Relaxed point defects in Mg2InSbN4 (Pmn21)

Each is one defect in a periodic cell, named by the atoms that it adds and removes. Nearby atoms may have rearranged, and its site needn't be the most stable one. Unless it was free, the lattice is the bulk crystal's, which may come from another functional.

O in place of one N atom (In8Mg16N31OSb8, charge -1), loosely relaxed in r2SCAN:
64
Lattice="6.8313 5.9434 -5.4865 6.8313 -5.9434 -5.4865 -6.8313 5.9434 -5.4865" pbc="T T T"
Mg 5.116 4.951 -13.722
N 3.442 3.854 -13.172
N 6.832 4.037 -13.001
N 5.04 6.937 -13.046
Mg 1.723 0.973 -11.004
Mg 11.942 0.973 -11.004
In 3.437 3.944 -11.01
Sb 6.832 3.986 -10.998
Mg 1.716 6.967 -11.006
Mg 5.133 0.953 -10.948
Mg 8.531 0.953 -10.948
Mg 5.16 6.952 -10.927
Sb 0.001 3.99 -10.82
N 0.001 1.987 -10.509
N 6.832 2.068 -10.43
N 1.699 5.015 -10.434
N 0.001 8.016 -10.413
N 3.412 1.911 -10.252
N 10.252 1.911 -10.251
N 5.223 4.949 -10.32
N 3.415 7.862 -10.262
O 0.001 4.016 -8.562
In 0.001 1.907 -8.335
Sb 3.406 1.973 -8.254
In 6.833 1.993 -8.257
Sb 10.26 1.973 -8.253
Mg -1.723 4.96 -8.349
Mg 1.725 4.96 -8.349
Sb 3.401 7.886 -8.266
Mg 1.717 -0.992 -8.236
Mg 5.106 4.946 -8.228
In 0.001 7.931 -8.232
Mg 5.146 -1.007 -8.139
Mg 8.519 -1.007 -8.139
N 3.391 -2.089 -7.686
N -3.374 3.885 -7.655
N 3.376 3.885 -7.655
N 1.794 0.994 -7.56
N 5.024 1.018 -7.592
N 8.642 1.018 -7.592
N -1.786 6.899 -7.577
N 1.788 6.898 -7.577
N 4.996 6.908 -7.585
N 6.832 4.035 -7.513
N 6.832 -1.908 -7.371
In 3.396 -1.999 -5.524
Mg 5.118 1.023 -5.52
In -3.362 3.979 -5.455
Sb 0 3.963 -5.542
In 3.364 3.979 -5.455
Sb 6.832 3.989 -5.512
Mg 1.673 1.009 -5.44
N 5.134 -0.929 -4.947
N 1.609 -0.994 -4.833
N 3.418 1.919 -4.776
N 0 2.053 -4.795
N -5.215 4.953 -4.838
N 5.216 4.953 -4.838
N -1.604 4.961 -4.725
N 1.605 4.961 -4.725
Sb 3.432 1.942 -2.781
Mg 1.727 -0.997 -2.742
In 0.001 2.036 -2.655
N 1.838 0.964 -2.099

O in place of one N atom (In20Mg40N79OSb20, charge +1), relaxed in r2SCAN:
160
Lattice="-13.6626 0 0 -6.8313 -5.9434 10.9729 -6.8313 11.8867 5.4865" pbc="T T T"
Mg -15.383 -1 2.742
Mg -11.944 -0.999 2.743
Mg -8.546 -0.989 2.74
Mg -5.118 -0.989 2.74
In -13.664 1.889 2.703
Sb -10.242 1.965 2.708
In -6.833 1.991 2.735
Sb -3.423 1.965 2.708
Mg -15.388 4.967 2.748
Mg -11.937 4.967 2.749
Mg -8.547 4.954 2.742
Mg -5.115 4.955 2.743
N -10.27 3.876 3.308
N -3.392 3.877 3.308
N -15.467 0.999 3.398
N -11.86 0.999 3.398
N -8.643 0.989 3.394
N -5.022 0.99 3.394
N -15.453 6.924 3.392
N -11.869 6.925 3.392
N -8.637 6.929 3.387
N -5.022 6.93 3.387
O -13.662 4.038 3.518
N -6.831 4.032 3.462
In -17.08 -1.992 5.48
Sb -13.661 -1.959 5.459
In -10.243 -1.992 5.48
Sb -6.83 -1.956 5.453
Mg -15.381 0.98 5.49
Mg -11.945 0.979 5.49
Mg -8.53 0.989 5.487
Mg -5.134 0.989 5.488
In -17.105 3.941 5.485
In -10.22 3.94 5.485
Sb -6.831 3.985 5.461
Mg -18.794 6.944 5.481
Mg -8.531 6.944 5.481
Mg -15.366 6.965 5.481
Mg -11.958 6.966 5.481
In -17.08 9.905 5.476
Sb -13.663 9.937 5.458
In -10.246 9.905 5.476
Sb -6.831 9.932 5.455
Sb -13.661 3.983 5.563
N -13.663 2.064 6.021
N -6.831 2.072 6.048
N -13.663 8.021 6.042
N -6.831 8.019 6.041
N -15.273 -0.984 6.134
N -12.05 -0.985 6.135
N -8.44 -0.983 6.132
N -5.22 -0.983 6.133
N -18.884 4.967 6.134
N -15.279 4.967 6.105
N -12.043 4.968 6.106
N -8.44 4.967 6.134
N -18.886 10.912 6.137
N -15.275 10.909 6.135
N -12.05 10.908 6.135
N -8.44 10.911 6.137
N -17.08 1.91 6.206
N -10.247 1.909 6.206
N -17.082 7.862 6.201
N -10.243 7.862 6.2
Sb -17.081 -3.983 8.199
In -13.663 -3.954 8.221
Sb -10.244 -3.984 8.199
In -6.831 -3.96 8.203
Mg -18.781 -0.993 8.22
Mg -15.377 -1 8.227
Mg -11.947 -1.001 8.228
Mg -8.543 -0.993 8.22
Sb -17.081 1.957 8.205
In -13.662 1.969 8.249
Sb -10.244 1.956 8.206
In -6.832 1.99 8.228
Mg -18.785 4.959 8.231
Mg -15.388 4.959 8.233
Mg -11.936 4.958 8.234
Mg -8.541 4.959 8.23
In -20.494 7.941 8.219
Sb -17.079 7.909 8.199
In -13.662 7.945 8.222
Sb -10.245 7.909 8.198
N -17.084 -2.068 8.787
N -10.239 -2.068 8.787
N -17.082 3.874 8.778
N -10.243 3.873 8.778
N -17.076 9.823 8.788
N -10.251 9.822 8.788
N -13.662 -1.911 8.95
N -6.831 -1.915 8.945
N -18.688 0.979 8.883
N -15.469 0.978 8.873
N -11.856 0.977 8.874
N -8.636 0.978 8.883
N -20.494 4.032 8.943
N -13.662 4.029 8.917
N -18.689 6.935 8.875
N -15.466 6.931 8.866
N -11.857 6.931 8.866
N -8.635 6.935 8.875
N -20.495 9.985 8.947
N -13.663 9.984 8.943
Sb -20.494 -1.957 10.936
Sb -13.663 -1.961 10.948
Sb -20.494 3.987 10.942
Sb -13.663 3.986 10.929
Mg -18.788 -4.954 10.955
Mg -11.962 -4.95 10.966
Mg -8.54 -4.954 10.956
Mg -15.365 -4.95 10.966
In -17.079 -1.986 10.96
In -10.246 -1.986 10.96
Mg -18.796 0.99 10.978
Mg -15.367 0.988 10.972
Mg -11.959 0.988 10.973
Mg -8.53 0.99 10.977
In -17.083 3.953 10.962
In -10.243 3.953 10.963
Mg -22.196 6.938 10.969
Mg -18.792 6.938 10.969
Mg -15.367 6.937 10.962
Mg -11.959 6.936 10.962
N -20.495 -3.87 11.541
N -13.663 -3.876 11.533
N -20.494 2.072 11.529
N -13.663 2.07 11.513
N -20.494 8.014 11.528
N -13.663 8.014 11.517
N -22.093 -0.992 11.647
N -18.894 -0.992 11.647
N -15.276 -0.987 11.624
N -12.049 -0.988 11.624
N -22.105 4.962 11.616
N -18.883 4.961 11.617
N -15.273 4.958 11.606
N -12.053 4.958 11.606
N -17.083 -4.029 11.688
N -10.245 -4.029 11.688
N -17.081 1.908 11.688
N -10.245 1.908 11.688
N -23.911 7.855 11.688
N -17.078 7.855 11.688
Sb -23.904 1.959 13.687
In -20.493 2.015 13.703
Sb -17.081 1.959 13.687
In -13.662 1.993 13.699
Mg -15.375 4.95 13.703
Mg -11.95 4.949 13.703
Mg -22.208 4.958 13.71
Mg -18.779 4.957 13.71
N -23.907 3.873 14.269
N -17.08 3.873 14.269
N -20.494 4.045 14.433
N -13.663 4.033 14.429
N -25.524 6.926 14.356
N -22.301 6.931 14.362
N -18.686 6.931 14.362
N -15.463 6.926 14.357
